Relaxed structures from a DFT study of atomic F adsorbed on hydroxylated monoclinic HfO2(-111), with 2.3 terminal OH, 2.3 bridging OH and 2.3 H2O per nm²

They can include metastable forms and reference structures, such as a clean host or a free molecule. Learned potentials proposed many of the starting structures, and made any amorphous part.

A slab (FH24Hf36O84, net moment 1 μB), relaxed in r2SCAN+rVV10 with the first 54 atoms held:
145
Lattice="11.8704 0 0 -4.9449 11.0328 0 0 0 28" pbc="T T F"
H 5.781 0.335 5.001
H 0.175 4.016 5.002
H 6.436 7.677 5
H 2.74 1.61 5.149
H 3.403 8.965 5.148
O 3.085 2.509 5.249
H 2.27 3.106 5.204
H 9.008 5.277 5.155
O -2.521 6.178 5.25
H 8.532 6.772 5.204
O 3.746 9.864 5.249
H 2.93 10.46 5.204
O 6.57 0.337 5.549
O 0.965 4.016 5.55
O 7.226 7.679 5.548
H 7.351 2.435 5.778
H 1.745 6.111 5.779
H -3.86 9.795 5.774
O 7.866 3.129 6.224
O 2.26 6.805 6.224
O -3.345 10.486 6.223
O 10.631 0.476 6.784
O 5.026 4.154 6.785
O -0.58 7.831 6.784
O 4.208 0.469 6.934
O -1.397 4.146 6.936
O 4.867 7.824 6.936
Hf 9.511 2.274 7.338
Hf 3.906 5.952 7.338
Hf -1.699 9.63 7.337
Hf 3.778 2.548 7.42
Hf -1.828 6.225 7.42
Hf 4.438 9.903 7.42
O 8.237 0.675 7.487
O 2.632 4.353 7.487
O -2.974 8.031 7.483
Hf 6.253 0.118 7.598
O 1.75 1.951 7.561
Hf 0.649 3.796 7.598
O 8.016 5.628 7.565
Hf 6.913 7.473 7.598
O 2.41 9.307 7.561
Hf 0.501 0.396 7.899
Hf 6.766 4.074 7.9
Hf 1.161 7.751 7.899
O 5.815 2.093 8.199
O 0.21 5.771 8.199
O 6.476 9.449 8.198
O -0.583 2.231 8.48
O 5.682 5.909 8.48
O 0.077 9.586 8.479
O 8.479 3.11 8.806
O 2.873 6.789 8.806
O -2.731 10.466 8.805
O 3.745 2.861 9.461
O -1.863 6.531 9.452
O 4.402 10.207 9.454
O 6.623 0.167 9.837
O 7.282 7.517 9.83
O 1.01 3.837 9.85
O 0.201 0.301 10.026
O 6.471 3.968 10.025
O 0.862 7.65 10.019
Hf 5.458 1.995 10.348
Hf 6.135 9.341 10.342
Hf -0.14 5.676 10.358
O 4.199 0.416 10.56
O -1.397 4.088 10.604
Hf 6.002 5.969 10.613
O 4.865 7.763 10.577
Hf 0.392 9.653 10.612
Hf -0.276 2.301 10.676
O 9.641 1.678 10.838
Hf 8.526 3.495 10.815
O 4.051 5.351 10.833
Hf 2.906 7.158 10.805
O -1.555 9.049 10.836
Hf -2.707 10.857 10.806
Hf 8.394 0.087 11.027
Hf 2.78 3.779 11.043
Hf -2.814 7.468 11.026
O 1.756 1.824 11.397
O 8.044 5.488 11.38
O 2.431 9.156 11.38
O 7.237 1.945 11.566
O 1.629 5.617 11.562
O -3.976 9.307 11.552
O -1.105 6.582 11.928
O 5.164 10.233 11.924
O 4.502 2.86 11.959
O 6.037 6.36 12.618
O 0.454 10.11 12.614
O -0.296 2.616 12.723
O 3.252 7.216 12.931
O -2.354 10.923 12.929
O 8.878 3.584 12.992
O 2.438 3.698 13.184
O -3.172 7.399 13.153
O 3.102 11.024 13.183
Hf 1.47 1.711 13.524
Hf 7.768 5.401 13.497
Hf 2.153 9.059 13.497
Hf 7.598 2.002 13.717
O 6.49 3.834 13.736
O 0.88 7.529 13.691
O 0.236 0.109 13.806
Hf 2.001 5.67 13.804
Hf -3.595 9.344 13.798
O 6.292 8.733 13.936
Hf 5.157 10.487 13.941
Hf 4.484 3.241 13.969
O 0.032 5.144 14.015
Hf -1.126 6.968 13.952
O 5.686 1.435 14.106
Hf 4.996 7.151 14.1
Hf -0.601 10.883 14.096
O 9.697 1.565 14.342
Hf -1.266 3.629 14.332
O 4.061 5.274 14.454
O -1.558 9.027 14.451
O 3.25 1.638 14.628
O -2.391 5.448 14.598
O 3.884 8.948 14.628
O 0.501 2.607 15.159
O 6.634 6.262 15.208
O 1.022 9.915 15.199
H 7.164 6.913 15.695
H 1.568 10.493 15.745
O 7.84 2.037 15.769
O 1.83 5.886 15.841
O -3.901 9.184 15.849
H 0.913 2.984 15.94
O 5.299 3.432 16.145
H 5.635 4.343 16.139
O -0.4 7.151 16.097
H -0.103 8.073 16.13
O 5.795 10.624 16.128
H 8.596 2.479 16.206
H 6.104 2.876 16.207
F 10.088 3.408 16.238
H 0.453 6.616 16.183
H 6.646 10.083 16.19
H 11 0.51 16.283
H 2.599 5.789 16.405
H -3.119 9.171 16.406

A slab (FH24Hf36O84, net moment 1 μB), relaxed in r2SCAN+rVV10 with the first 54 atoms held:
145
Lattice="11.8704 0 0 -4.9449 11.0328 0 0 0 28" pbc="T T F"
H 5.781 0.335 5.001
H 0.175 4.016 5.002
H 6.436 7.677 5
H 2.74 1.61 5.149
H 3.403 8.965 5.148
O 3.085 2.509 5.249
H 2.27 3.106 5.204
H 9.008 5.277 5.155
O -2.521 6.178 5.25
H 8.532 6.772 5.204
O 3.746 9.864 5.249
H 2.93 10.46 5.204
O 6.57 0.337 5.549
O 0.965 4.016 5.55
O 7.226 7.679 5.548
H 7.351 2.435 5.778
H 1.745 6.111 5.779
H -3.86 9.795 5.774
O 7.866 3.129 6.224
O 2.26 6.805 6.224
O -3.345 10.486 6.223
O 10.631 0.476 6.784
O 5.026 4.154 6.785
O -0.58 7.831 6.784
O 4.208 0.469 6.934
O -1.397 4.146 6.936
O 4.867 7.824 6.936
Hf 9.511 2.274 7.338
Hf 3.906 5.952 7.338
Hf -1.699 9.63 7.337
Hf 3.778 2.548 7.42
Hf -1.828 6.225 7.42
Hf 4.438 9.903 7.42
O 8.237 0.675 7.487
O 2.632 4.353 7.487
O -2.974 8.031 7.483
Hf 6.253 0.118 7.598
O 1.75 1.951 7.561
Hf 0.649 3.796 7.598
O 8.016 5.628 7.565
Hf 6.913 7.473 7.598
O 2.41 9.307 7.561
Hf 0.501 0.396 7.899
Hf 6.766 4.074 7.9
Hf 1.161 7.751 7.899
O 5.815 2.093 8.199
O 0.21 5.771 8.199
O 6.476 9.449 8.198
O -0.583 2.231 8.48
O 5.682 5.909 8.48
O 0.077 9.586 8.479
O 8.479 3.11 8.806
O 2.873 6.789 8.806
O -2.731 10.466 8.805
O 3.742 2.852 9.452
O -1.864 6.53 9.454
O 4.405 10.216 9.46
O 1.017 3.839 9.829
O 7.283 7.522 9.837
O 6.615 0.158 9.85
O 0.206 0.29 10.024
O 6.467 3.972 10.019
O 0.86 7.657 10.026
Hf -0.13 5.663 10.342
Hf 6.119 9.35 10.348
Hf 5.465 1.998 10.358
O 4.209 0.41 10.605
Hf -0.263 2.291 10.613
O -1.4 4.086 10.576
Hf 5.997 5.976 10.613
O 4.859 7.771 10.561
Hf 0.383 9.655 10.676
O 9.656 1.672 10.833
Hf 8.512 3.48 10.805
O 4.05 5.371 10.835
Hf 2.898 7.179 10.807
O -1.57 9.033 10.836
Hf -2.685 10.849 10.815
Hf 8.385 0.101 11.042
Hf 2.791 3.79 11.026
Hf -2.816 7.442 11.027
O 1.779 1.81 11.379
O 8.037 5.478 11.38
O 2.415 9.179 11.398
O 7.234 1.939 11.562
O 1.629 5.629 11.552
O -3.973 9.299 11.566
O 4.501 2.907 11.927
O -1.101 6.555 11.924
O 5.161 10.215 11.958
O -0.227 2.682 12.617
O 6.059 6.429 12.615
O 0.36 9.967 12.723
O 8.857 3.537 12.931
O 3.251 7.244 12.93
O -2.332 10.938 12.991
O 8.043 0.02 13.183
O 2.434 3.721 13.153
O -3.162 7.346 13.184
Hf 1.502 1.723 13.497
Hf 7.759 5.381 13.497
Hf 2.131 9.065 13.525
O 0.223 0.157 13.73
O 6.488 3.849 13.697
Hf -3.614 9.357 13.717
Hf 7.605 1.991 13.804
Hf 2.011 5.665 13.799
O 0.897 7.463 13.807
O 0.028 5.054 13.935
Hf -1.107 6.808 13.94
O 5.636 1.465 14.008
Hf 4.479 3.289 13.952
Hf 5.144 10.595 13.968
Hf -1.269 3.472 14.1
Hf 5.005 7.204 14.096
O 6.345 8.79 14.1
O -1.511 8.921 14.339
Hf -0.607 10.984 14.332
O 9.665 1.597 14.455
O 4.048 5.347 14.452
O 3.214 1.77 14.599
O 9.49 5.269 14.627
O 3.911 8.992 14.628
O 0.369 2.583 15.207
O 6.629 6.239 15.199
O 1.163 9.964 15.159
H 0.899 3.233 15.694
H 7.175 6.82 15.742
O 7.423 2.177 15.844
O 1.704 5.503 15.849
O -3.383 9.403 15.768
H 1.581 10.353 15.931
H 11.24 0.658 16.143
O 5.205 3.464 16.098
H 5.505 4.385 16.134
O -0.471 6.947 16.128
O 5.964 10.778 16.141
H 6.055 2.923 16.182
H 0.379 6.405 16.191
H -2.624 9.84 16.204
H 6.772 10.225 16.198
F -1.127 10.757 16.237
H -0.211 7.866 16.286
H 8.195 2.095 16.407
H 2.486 5.49 16.407

A slab (FH24Hf36O84, net moment 1 μB), relaxed in r2SCAN+rVV10 with the first 54 atoms held:
145
Lattice="11.8704 0 0 -4.9449 11.0328 0 0 0 28" pbc="T T F"
H 5.781 0.335 5.001
H 0.175 4.016 5.002
H 6.436 7.677 5
H 2.74 1.61 5.149
H 3.403 8.965 5.148
O 3.085 2.509 5.249
H 2.27 3.106 5.204
H 9.008 5.277 5.155
O -2.521 6.178 5.25
H 8.532 6.772 5.204
O 3.746 9.864 5.249
H 2.93 10.46 5.204
O 6.57 0.337 5.549
O 0.965 4.016 5.55
O 7.226 7.679 5.548
H 7.351 2.435 5.778
H 1.745 6.111 5.779
H -3.86 9.795 5.774
O 7.866 3.129 6.224
O 2.26 6.805 6.224
O -3.345 10.486 6.223
O 10.631 0.476 6.784
O 5.026 4.154 6.785
O -0.58 7.831 6.784
O 4.208 0.469 6.934
O -1.397 4.146 6.936
O 4.867 7.824 6.936
Hf 9.511 2.274 7.338
Hf 3.906 5.952 7.338
Hf -1.699 9.63 7.337
Hf 3.778 2.548 7.42
Hf -1.828 6.225 7.42
Hf 4.438 9.903 7.42
O 8.237 0.675 7.487
O 2.632 4.353 7.487
O -2.974 8.031 7.483
Hf 6.253 0.118 7.598
O 1.75 1.951 7.561
Hf 0.649 3.796 7.598
O 8.016 5.628 7.565
Hf 6.913 7.473 7.598
O 2.41 9.307 7.561
Hf 0.501 0.396 7.899
Hf 6.766 4.074 7.9
Hf 1.161 7.751 7.899
O 5.815 2.093 8.199
O 0.21 5.771 8.199
O 6.476 9.449 8.198
O -0.583 2.231 8.48
O 5.682 5.909 8.48
O 0.077 9.586 8.479
O 8.479 3.11 8.806
O 2.873 6.789 8.806
O -2.731 10.466 8.805
O 3.739 2.842 9.455
O -1.868 6.522 9.456
O 4.402 10.209 9.46
O 1.015 3.839 9.829
O 7.282 7.518 9.84
O 6.612 0.157 9.852
O 0.205 0.288 10.023
O 6.469 3.973 10.018
O 0.859 7.654 10.024
Hf -0.131 5.663 10.343
Hf 6.118 9.349 10.349
Hf 5.463 1.997 10.362
O 4.211 0.409 10.627
Hf -0.264 2.289 10.609
O -1.401 4.087 10.587
Hf 5.997 5.973 10.616
O 4.863 7.77 10.577
Hf 0.382 9.648 10.67
O 9.653 1.672 10.826
Hf 8.511 3.48 10.807
O 4.045 5.372 10.817
Hf 2.899 7.176 10.809
O -1.576 9.029 10.818
Hf -2.687 10.845 10.814
Hf 8.385 0.099 11.041
Hf 2.792 3.792 11.026
Hf -2.817 7.438 11.032
O 1.778 1.808 11.377
O 8.031 5.474 11.396
O 2.414 9.175 11.4
O 7.233 1.941 11.563
O 1.628 5.629 11.553
O -3.974 9.296 11.567
O 4.519 2.942 11.928
O -1.093 6.569 11.925
O 5.164 10.224 11.954
O -0.242 2.668 12.613
O 6.039 6.382 12.628
O 0.337 9.904 12.719
O 8.83 3.528 12.94
O 3.249 7.23 12.934
O -2.341 10.924 12.986
O 2.429 3.713 13.143
O 8.042 0.005 13.178
O -3.16 7.345 13.189
Hf 1.49 1.72 13.491
Hf 7.748 5.376 13.523
Hf 2.131 9.05 13.529
O 0.216 0.157 13.737
Hf -3.619 9.352 13.721
Hf 7.591 1.967 13.811
Hf 2.011 5.65 13.8
O 5.617 1.425 13.894
O 6.497 3.829 13.86
O 0.019 5.048 13.911
Hf -1.105 6.803 13.944
O 0.906 7.451 13.854
Hf 4.482 3.287 13.96
Hf 5.138 10.588 13.968
Hf -1.278 3.468 14.092
Hf 5.007 7.188 14.116
O 6.336 8.792 14.077
Hf -0.608 10.967 14.301
O -1.509 8.915 14.368
O 9.649 1.603 14.471
O 4.043 5.328 14.46
O 3.201 1.762 14.581
O 9.492 5.265 14.629
O 3.913 8.981 14.629
O 0.368 2.603 15.198
O 6.668 6.299 15.179
O 1.171 9.981 15.152
H 0.888 3.29 15.65
H 7.201 6.87 15.743
O 1.688 5.391 15.843
O -3.391 9.44 15.774
H 1.631 10.511 15.813
O 7.319 1.872 15.858
O -0.467 6.898 16.142
O 5.95 10.771 16.142
H 11.207 0.658 16.15
H 5.952 2.633 16.203
O 5.014 3.012 16.165
H 0.363 6.33 16.197
H -2.637 9.87 16.218
H 6.772 10.236 16.198
F -1.087 10.863 16.24
H -0.171 7.805 16.306
H 8.099 1.902 16.417
H 2.48 5.394 16.388
H 4.446 2.302 16.495

A slab (FH24Hf36O84, net moment 1 μB), relaxed in r2SCAN+rVV10 with the first 54 atoms held:
145
Lattice="11.8704 0 0 -4.9449 11.0328 0 0 0 28" pbc="T T F"
H 5.781 0.335 5.001
H 0.175 4.016 5.002
H 6.436 7.677 5
H 2.74 1.61 5.149
H 3.403 8.965 5.148
O 3.085 2.509 5.249
H 2.27 3.106 5.204
H 9.008 5.277 5.155
O -2.521 6.178 5.25
H 8.532 6.772 5.204
O 3.746 9.864 5.249
H 2.93 10.46 5.204
O 6.57 0.337 5.549
O 0.965 4.016 5.55
O 7.226 7.679 5.548
H 7.351 2.435 5.778
H 1.745 6.111 5.779
H -3.86 9.795 5.774
O 7.866 3.129 6.224
O 2.26 6.805 6.224
O -3.345 10.486 6.223
O 10.631 0.476 6.784
O 5.026 4.154 6.785
O -0.58 7.831 6.784
O 4.208 0.469 6.934
O -1.397 4.146 6.936
O 4.867 7.824 6.936
Hf 9.511 2.274 7.338
Hf 3.906 5.952 7.338
Hf -1.699 9.63 7.337
Hf 3.778 2.548 7.42
Hf -1.828 6.225 7.42
Hf 4.438 9.903 7.42
O 8.237 0.675 7.487
O 2.632 4.353 7.487
O -2.974 8.031 7.483
Hf 6.253 0.118 7.598
O 1.75 1.951 7.561
Hf 0.649 3.796 7.598
O 8.016 5.628 7.565
Hf 6.913 7.473 7.598
O 2.41 9.307 7.561
Hf 0.501 0.396 7.899
Hf 6.766 4.074 7.9
Hf 1.161 7.751 7.899
O 5.815 2.093 8.199
O 0.21 5.771 8.199
O 6.476 9.449 8.198
O -0.583 2.231 8.48
O 5.682 5.909 8.48
O 0.077 9.586 8.479
O 8.479 3.11 8.806
O 2.873 6.789 8.806
O -2.731 10.466 8.805
O 3.73 2.839 9.459
O -1.873 6.513 9.466
O 4.397 10.188 9.451
O 6.615 0.158 9.829
O 1.014 3.846 9.85
O 7.272 7.503 9.843
O 0.206 0.292 10.019
O 6.467 3.977 10.016
O 0.861 7.638 10.024
Hf 5.464 1.985 10.337
Hf -0.138 5.673 10.368
Hf 6.123 9.347 10.355
O 4.211 0.404 10.615
Hf -0.267 2.291 10.614
O -1.402 4.098 10.61
Hf 5.976 5.964 10.635
O 4.874 7.762 10.635
Hf 0.396 9.639 10.615
O 9.643 1.694 10.804
Hf 8.504 3.498 10.812
O 4.029 5.351 10.792
Hf 2.901 7.159 10.823
O -1.568 9.027 10.801
Hf -2.699 10.833 10.812
Hf 8.391 0.109 11.017
Hf -2.826 7.453 11.04
Hf 2.777 3.777 11.058
O 1.776 1.797 11.399
O 7.979 5.497 11.441
O 2.431 9.162 11.383
O 7.232 1.954 11.549
O 1.634 5.62 11.609
O -3.98 9.283 11.565
O 4.522 2.911 11.914
O -1.1 6.603 11.948
O 5.187 10.305 11.912
O -0.244 2.64 12.62
O 0.402 9.938 12.632
O 5.893 6.222 12.721
O 8.847 3.551 12.935
O 3.249 7.255 12.943
O -2.369 10.861 12.936
O 8.036 0.022 13.13
O 2.451 3.66 13.204
O -3.198 7.341 13.192
Hf 1.487 1.699 13.527
Hf 2.155 9.062 13.524
Hf 7.719 5.367 13.565
O 0.254 0.135 13.836
O 5.626 1.343 13.847
Hf 7.62 1.954 13.791
Hf -3.625 9.307 13.804
Hf 4.503 3.085 13.923
O 6.535 3.757 13.893
O 0.028 5.098 13.894
Hf 2.013 5.679 13.88
O 0.908 7.481 13.904
O 6.258 8.769 13.897
Hf 5.146 10.637 13.934
Hf -1.132 6.889 13.97
Hf -1.251 3.506 14.088
Hf -0.614 10.794 14.103
O 4.268 5.194 14.193
Hf 4.92 7.277 14.248
O 9.639 1.639 14.471
O -1.572 8.934 14.491
O 3.237 1.557 14.635
O -2.377 5.301 14.642
O 3.9 9.141 14.59
O 0.386 2.633 15.174
O 6.641 6.346 15.228
O 1.059 9.997 15.197
F 3.296 6.873 15.527
H 0.932 3.349 15.587
H 1.571 10.711 15.622
H 7.173 7.01 15.698
O 7.246 1.635 15.825
O 1.715 4.906 15.793
O -3.938 9.096 15.85
O 5.146 3.224 16.137
O 5.835 10.673 16.131
H 11.147 0.532 16.219
H 5.934 2.597 16.187
H 5.544 4.104 16.212
H 0.295 6.102 16.215
O -0.4 6.805 16.182
H 6.631 10.062 16.191
H 0.088 7.634 16.296
H 8.022 1.622 16.393
H 2.423 5.102 16.414
H -3.146 9.094 16.394

A slab (H24Hf36O84), relaxed in r2SCAN+rVV10 with the first 54 atoms held:
144
Lattice="11.8704 0 0 -4.9449 11.0328 0 0 0 28" pbc="T T F"
H 5.781 0.335 5.001
H 0.175 4.016 5.002
H 6.436 7.677 5
H 2.74 1.61 5.149
H 3.403 8.965 5.148
O 3.085 2.509 5.249
H 2.27 3.106 5.204
H 9.008 5.277 5.155
O -2.521 6.178 5.25
H 8.532 6.772 5.204
O 3.746 9.864 5.249
H 2.93 10.46 5.204
O 6.57 0.337 5.549
O 0.965 4.016 5.55
O 7.226 7.679 5.548
H 7.351 2.435 5.778
H 1.745 6.111 5.779
H -3.86 9.795 5.774
O 7.866 3.129 6.224
O 2.26 6.805 6.224
O -3.345 10.486 6.223
O 10.631 0.476 6.784
O 5.026 4.154 6.785
O -0.58 7.831 6.784
O 4.208 0.469 6.934
O -1.397 4.146 6.936
O 4.867 7.824 6.936
Hf 9.511 2.274 7.338
Hf 3.906 5.952 7.338
Hf -1.699 9.63 7.337
Hf 3.778 2.548 7.42
Hf -1.828 6.225 7.42
Hf 4.438 9.903 7.42
O 8.237 0.675 7.487
O 2.632 4.353 7.487
O -2.974 8.031 7.483
Hf 6.253 0.118 7.598
O 1.75 1.951 7.561
Hf 0.649 3.796 7.598
O 8.016 5.628 7.565
Hf 6.913 7.473 7.598
O 2.41 9.307 7.561
Hf 0.501 0.396 7.899
Hf 6.766 4.074 7.9
Hf 1.161 7.751 7.899
O 5.815 2.093 8.199
O 0.21 5.771 8.199
O 6.476 9.449 8.198
O -0.583 2.231 8.48
O 5.682 5.909 8.48
O 0.077 9.586 8.479
O 8.479 3.11 8.806
O 2.873 6.789 8.806
O -2.731 10.466 8.805
O 3.737 2.844 9.463
O -1.868 6.522 9.461
O 4.398 10.201 9.46
O 6.617 0.162 9.839
O 1.013 3.838 9.84
O 7.279 7.515 9.841
O 0.205 0.292 10.021
O 6.471 3.97 10.022
O 0.865 7.646 10.021
Hf 5.46 1.994 10.364
Hf -0.144 5.671 10.361
Hf 6.121 9.349 10.361
O 4.207 0.414 10.615
Hf -0.265 2.291 10.619
O -1.399 4.092 10.613
Hf 6.002 5.969 10.62
O 4.868 7.769 10.611
Hf 0.396 9.644 10.615
O 9.645 1.685 10.813
Hf 8.509 3.487 10.812
O 4.04 5.36 10.808
Hf 2.906 7.162 10.81
O -1.566 9.038 10.81
Hf -2.701 10.84 10.808
Hf 8.393 0.101 11.039
Hf 2.788 3.778 11.043
Hf -2.817 7.454 11.042
O 1.77 1.804 11.399
O 8.034 5.481 11.406
O 2.434 9.159 11.394
O 7.232 1.939 11.575
O 1.628 5.612 11.574
O -3.977 9.294 11.573
O 4.519 2.938 11.947
O -1.089 6.606 11.942
O 5.175 10.287 11.939
O -0.252 2.636 12.633
O 6.008 6.301 12.635
O 0.41 9.974 12.627
O 8.817 3.539 12.949
O 3.226 7.222 12.941
O -2.379 10.901 12.943
O 2.43 3.668 13.192
O -3.174 7.352 13.189
O 3.092 11.025 13.187
Hf 1.48 1.701 13.529
Hf 7.737 5.379 13.544
Hf 2.143 9.049 13.524
Hf 7.588 1.959 13.803
Hf 1.99 5.641 13.799
Hf -3.618 9.322 13.8
O 0.235 0.142 13.873
O 5.602 1.399 13.864
O 6.5 3.808 13.942
O 0.002 5.086 13.905
O 0.899 7.49 13.875
O 6.264 8.773 13.891
Hf 4.482 3.238 13.984
Hf -1.134 6.899 13.976
Hf 5.128 10.577 13.974
Hf -1.278 3.498 14.096
Hf 4.997 7.175 14.106
Hf -0.61 10.848 14.082
O 9.63 1.621 14.486
O 4.027 5.296 14.463
O -1.575 8.973 14.48
O 9.489 5.302 14.634
O 3.883 8.977 14.639
O 3.215 1.619 14.662
O 0.382 2.662 15.202
O 6.674 6.376 15.177
O 1.043 10.015 15.195
H 0.891 3.381 15.619
H 7.182 7.082 15.615
H 1.566 10.724 15.613
O 7.246 1.631 15.845
O 1.671 5.363 15.848
O -3.947 9.06 15.846
H 5.948 2.51 16.197
O 5.059 2.999 16.185
H 0.359 6.306 16.2
O -0.444 6.914 16.161
H 6.617 9.993 16.203
O 5.81 10.597 16.16
H 11.11 0.459 16.261
H -0.082 7.806 16.261
H 8.033 1.653 16.397
H 2.471 5.381 16.381
H -3.156 9.041 16.391
H 4.421 2.388 16.57
